Relaxed structures from a DFT study of an O vacancy near the interface of amorphous HfO2 on monolayer WS2

They can include metastable forms and reference structures, such as a clean host or a free molecule. Learned potentials proposed many of the starting structures, and made any amorphous part.

A periodic cell (H16Hf92O191S64W32), relaxed in HSE06+D3(BJ):
395
Lattice="12.6809 10.9819 0 -12.6808 10.9819 0 0 0 19.6542" pbc="T T T"
S 1.323 1.396 1.539
S -3.426 4.127 1.53
S -0.254 4.129 1.533
S -5.032 6.885 1.514
S -1.844 6.872 1.504
S 1.329 6.881 1.524
S 7.648 6.886 1.514
S -9.765 9.645 1.53
S -6.617 9.642 1.546
S -3.435 9.65 1.532
S -0.247 9.641 1.502
S 2.915 9.644 1.53
S 6.064 9.641 1.546
S 9.246 9.65 1.532
S -8.204 12.382 1.542
S -5.034 12.378 1.522
S -1.842 12.384 1.546
S 1.323 12.377 1.538
S 4.478 12.381 1.541
S 7.648 12.378 1.522
S 10.839 12.384 1.545
S -6.619 15.119 1.531
S -3.427 15.109 1.529
S -0.254 15.112 1.53
S 6.063 15.119 1.53
S -1.844 17.855 1.502
S 1.329 17.864 1.522
S -0.248 20.624 1.501
S 2.9 4.135 1.558
S 4.471 6.9 1.556
S 2.9 15.117 1.555
S 4.472 17.881 1.553
W -1.832 8.709 3.043
W -1.832 19.692 3.042
W -0.26 0.47 3.082
W -1.844 3.232 3.092
W 1.318 3.219 3.104
W -6.609 5.973 3.077
W -3.442 5.971 3.058
W -0.259 5.968 3.07
W 2.902 5.97 3.096
W 6.072 5.973 3.078
W -8.194 8.724 3.095
W -5.03 8.711 3.068
W 1.325 8.714 3.065
W 4.488 8.724 3.096
W 7.651 8.712 3.068
W -9.783 11.465 3.097
W -6.613 11.467 3.09
W -3.446 11.471 3.075
W -0.259 11.452 3.082
W 2.898 11.465 3.096
W 6.068 11.466 3.088
W 9.236 11.471 3.075
W -8.192 14.207 3.097
W -5.026 14.21 3.07
W -1.844 14.216 3.09
W 1.318 14.201 3.102
W 4.489 14.207 3.095
W 7.655 14.209 3.07
W -3.441 16.954 3.056
W -0.259 16.951 3.067
W 2.902 16.953 3.093
W 1.325 19.696 3.064
S 1.303 1.38 4.641
S -3.443 4.152 4.625
S -0.264 4.157 4.64
S -5.018 6.887 4.617
S -1.86 6.885 4.595
S 1.318 6.891 4.631
S 4.497 6.888 4.64
S 7.665 6.889 4.616
S -9.787 9.626 4.638
S -6.599 9.632 4.643
S -3.425 9.607 4.579
S -0.257 9.608 4.602
S 2.895 9.627 4.638
S 6.083 9.632 4.643
S 9.257 9.608 4.58
S -8.194 12.377 4.649
S -5.028 12.387 4.631
S -1.864 12.372 4.629
S 1.303 12.363 4.64
S 4.487 12.378 4.647
S 7.653 12.386 4.631
S 10.817 12.369 4.631
S -6.598 15.13 4.63
S -3.442 15.135 4.623
S -0.264 15.14 4.637
S 6.082 15.13 4.629
S -1.859 17.867 4.593
S 1.318 17.872 4.628
S 4.496 17.869 4.638
S -0.257 20.59 4.602
S 2.911 4.142 4.654
S 2.911 15.124 4.651
H -3.648 10.124 6.693
H 9.065 10.076 6.734
H -1.422 7.441 6.963
H -1.437 18.411 6.986
H -3.675 3.385 7.163
O -10.217 13.025 7.247
O 2.48 13.006 7.243
H -3.691 14.402 7.169
O 11.853 10.648 7.286
O -0.81 10.671 7.28
O -0.661 2.559 7.359
O -0.556 7.525 7.37
O -3.549 10.798 7.369
O 9.109 10.781 7.382
O -0.638 13.569 7.359
H -6.42 16.384 7.42
O -0.564 18.497 7.377
O 6.708 6.258 7.521
H 6.292 16.405 7.471
O 1.565 4.762 7.633
O -5.968 6.29 7.579
Hf -1.974 12.193 7.57
Hf 10.685 12.163 7.59
O 1.587 15.749 7.635
O 3.609 6.605 7.658
O 3.623 17.608 7.66
O -8.398 9.806 7.841
O 4.29 9.781 7.846
O -7.378 14.865 7.816
O 5.315 14.861 7.824
O -3.758 13.807 7.929
O 8.937 13.782 7.93
O -10.8 9.783 7.979
O 1.889 9.775 7.972
Hf 3.565 4.717 8.305
O -1.701 5.016 8.342
Hf -9.616 11.507 8.338
Hf 3.084 11.493 8.335
O -7.531 12.084 8.277
O 5.167 12.055 8.275
Hf 3.585 15.721 8.306
Hf 1.006 2.856 8.352
Hf -0.049 9.297 8.416
Hf 1.039 13.839 8.351
O -1.708 16.01 8.362
Hf -0.062 20.266 8.431
O -5.139 8.991 8.5
Hf 0.078 5.828 8.581
Hf -9.452 8.233 8.646
Hf 3.228 8.213 8.646
O 7.543 8.944 8.55
Hf 0.086 16.805 8.584
Hf -6.115 13.58 8.681
Hf 6.567 13.565 8.685
Hf -6.727 10.224 8.864
Hf 5.964 10.188 8.87
O 1.268 7.522 9.078
O 1.274 18.501 9.072
Hf 7.156 6.995 9.239
O 1.031 1.119 9.319
Hf -5.495 7.062 9.278
O 7.499 11.63 9.292
O -5.206 11.666 9.269
O 1.036 12.102 9.316
O -1.998 8.845 9.421
Hf -3.598 10.063 9.422
O -1.98 19.837 9.446
O -3.598 6.431 9.453
Hf 9.066 10.081 9.477
O -2.235 11.707 9.462
O 10.442 11.683 9.496
O -3.611 17.444 9.477
O 2.933 3.208 9.612
Hf -3.083 4.407 9.618
O 5.271 8.049 9.575
O -7.4 8.091 9.588
O 2.947 14.198 9.603
O 7.483 15.343 9.589
O -5.221 15.395 9.58
Hf -3.089 15.41 9.636
O 0.522 4.255 9.895
O 0.538 15.238 9.899
O 3.704 5.529 10.193
O 3.697 16.524 10.193
O -9.529 11.161 10.342
O 3.15 11.161 10.341
O 0.423 9.713 10.368
O 0.441 20.685 10.38
O -0.498 6.548 10.469
O -6.744 13.531 10.546
O 5.938 13.51 10.541
O -0.489 17.531 10.467
O -1.608 3.186 10.601
O -1.602 14.186 10.608
O 3.046 8.282 10.769
O 5.769 10.546 10.795
O -6.907 10.57 10.798
O 3.047 19.268 10.768
O -4.246 8.542 10.87
O 8.511 8.639 10.927
Hf -2.48 7.35 10.953
O -4.151 13.636 11.043
Hf -2.46 18.361 10.957
O -6.206 6.209 11.087
O 6.481 6.222 11.106
O 8.531 13.594 11.06
Hf 0.861 7.953 11.192
Hf -11.522 11.504 11.211
Hf 1.158 11.51 11.207
Hf 0.881 18.923 11.196
Hf 4.603 6.967 11.316
O -3.823 10.931 11.332
Hf -2.394 12.557 11.344
Hf 4.609 17.958 11.31
O -2.433 5.342 11.387
Hf 7.11 12.021 11.438
Hf 10.282 12.544 11.35
O -2.427 16.342 11.392
Hf 2.957 3.978 11.486
Hf -5.596 12.05 11.45
Hf 2.95 14.968 11.479
Hf -0.496 4.668 11.649
Hf -5.839 15.144 11.586
Hf 6.837 15.121 11.579
Hf -0.495 15.657 11.65
Hf -8.653 10.194 11.881
Hf 4.024 10.182 11.875
O 1.509 5.387 11.985
O 1.507 16.387 11.986
O 1.798 2.293 12.122
O -1.054 8.262 12.142
O 1.794 13.279 12.118
O -0.643 0.77 12.221
O -0.652 11.755 12.213
O -1.029 19.234 12.156
O 4.892 4.239 12.322
O 4.883 15.214 12.312
O -7.472 8.596 12.51
O 5.21 8.589 12.513
O -10.614 10.235 12.509
O 2.056 10.228 12.498
Hf -4.421 9.298 12.783
Hf 8.253 9.288 12.821
O -3.407 7.398 13.008
O 1.515 7.869 13.042
O -3.399 18.37 13.025
O -4.491 4.678 13.056
O -8.133 11.618 13.064
O 4.545 11.59 13.075
O -5.821 13.414 13.069
O 6.849 13.419 13.072
O -4.49 15.662 13.068
O 1.529 18.855 13.05
O 3.759 6.531 13.159
O -5.553 10.872 13.199
O 7.173 10.898 13.179
O 3.767 17.512 13.153
O 9.777 12.645 13.317
O -2.878 12.681 13.322
O -0.376 3.578 13.382
O -0.373 14.569 13.386
O -2.729 9.831 13.543
O 9.966 9.848 13.489
O 2.794 4.018 13.711
O -0.489 6.151 13.668
O 2.789 15.003 13.706
O -0.483 17.136 13.687
Hf 1.789 6.064 14.001
Hf 1.792 17.048 14.005
Hf -1.627 7.945 14.071
Hf -1.618 18.92 14.074
Hf 1.329 2.595 14.161
O -6.651 5.955 14.216
O 6.029 5.958 14.223
Hf -1.5 11.345 14.154
Hf 11.191 11.345 14.151
Hf 1.327 13.579 14.16
Hf -4.139 14.005 14.312
Hf 8.536 14.001 14.298
Hf -4.619 6.287 14.417
Hf -7.658 7.739 14.352
Hf 5.018 7.739 14.358
O -5.495 8.315 14.41
O 7.177 8.314 14.427
Hf 1.606 9.442 14.395
Hf -4.617 17.27 14.43
Hf 1.61 20.425 14.403
Hf 4.647 4.474 14.473
Hf -6.776 11.881 14.467
Hf 5.909 11.888 14.454
Hf 4.647 15.453 14.462
O -0.427 9.588 14.551
O -0.427 20.571 14.554
O -10.97 11.517 14.691
O 1.705 11.517 14.683
O -9.117 9.094 14.859
O 3.559 9.094 14.857
Hf -1.109 4.783 15.186
O -2.673 6.184 15.152
O -7.882 13.49 15.167
O 4.798 13.485 15.159
Hf -1.105 15.764 15.2
O -2.672 17.16 15.166
O 0.947 4.555 15.336
O 0.951 15.536 15.344
O -0.231 1.761 15.363
O 1.356 7.53 15.387
O -0.235 12.743 15.364
O 1.356 18.512 15.393
O -2.484 3.272 15.458
O -4.854 4.538 15.534
O 3.446 5.837 15.493
O -2.487 14.259 15.48
O -4.857 15.522 15.544
O 3.45 16.819 15.488
O -5.151 12.777 15.563
O 7.532 12.778 15.562
O -6.968 10.306 15.688
O 5.72 10.304 15.673
O -2.488 11.521 15.83
O 10.196 11.518 15.825
O -2.722 8.709 15.899
O 9.963 8.71 15.886
O 2.271 2.588 16.128
O 2.271 13.568 16.125
O -7.433 7.808 16.381
O 5.237 7.809 16.39
O -0.687 6.524 16.452
O -4.824 6.945 16.5
O 7.854 6.949 16.51
O -0.684 17.502 16.467
Hf -5.611 8.904 16.601
Hf 7.058 8.909 16.61
O -7.387 15.5 16.623
O 5.294 15.494 16.616
O -11.025 9.667 16.661
O 1.651 9.666 16.655
Hf -11.388 11.701 16.734
Hf 1.29 11.699 16.729
Hf -8.782 9.504 16.867
Hf 3.889 9.504 16.865
Hf -1.45 2.086 17.048
Hf -2.494 7.115 17.132
Hf -1.449 13.065 17.055
Hf -8.441 13.436 17.124
Hf 4.241 13.431 17.117
Hf -2.493 18.101 17.134
O -0.845 4.073 17.169
O -4.596 10.52 17.187
O 8.086 10.519 17.183
O -0.839 15.051 17.18
Hf 1.232 3.979 17.307
Hf -5.472 5.075 17.348
Hf 0.837 7.718 17.26
O -9.334 11.513 17.323
O 3.344 11.511 17.318
Hf 1.237 14.957 17.311
Hf 0.842 18.699 17.266
Hf -2.412 10.181 17.37
Hf 10.273 10.183 17.364
O -0.604 11.109 17.429
O 12.078 11.113 17.429
Hf -5.471 16.06 17.359
Hf 3.808 5.984 17.468
Hf -4.927 12.538 17.53
Hf 7.754 12.537 17.526
Hf 3.811 16.962 17.463
O 3.061 7.91 17.824
O 3.07 18.888 17.821
O 1.643 5.915 17.868
O 5.808 12.547 17.943
O -6.872 12.555 17.947
O 1.65 16.894 17.87
O -1.047 19.444 17.947
O 0.559 2.212 18.027
O -1.05 8.455 17.951
O 0.563 13.187 18.029
O 3.255 3.994 18.065
O 3.26 14.971 18.063
O -3.506 5.661 18.248
O -7.028 9.447 18.162
O 5.639 9.474 18.158
O -2.931 12.257 18.209
O 9.75 12.259 18.203
O -4.852 14.422 18.164
O 7.825 14.42 18.159
O -3.68 8.517 18.288
O 9.009 8.524 18.29
O -3.502 16.646 18.252
O -7.009 6.082 18.541
O 5.67 6.081 18.547
H -6.844 10.319 18.53
H 5.814 10.359 18.502
H -3.137 4.874 18.655
H -3.129 15.859 18.654
H 5.829 6.846 19.105
H -6.848 6.863 19.075
H -3.781 8.383 19.231
H 8.921 8.398 19.235
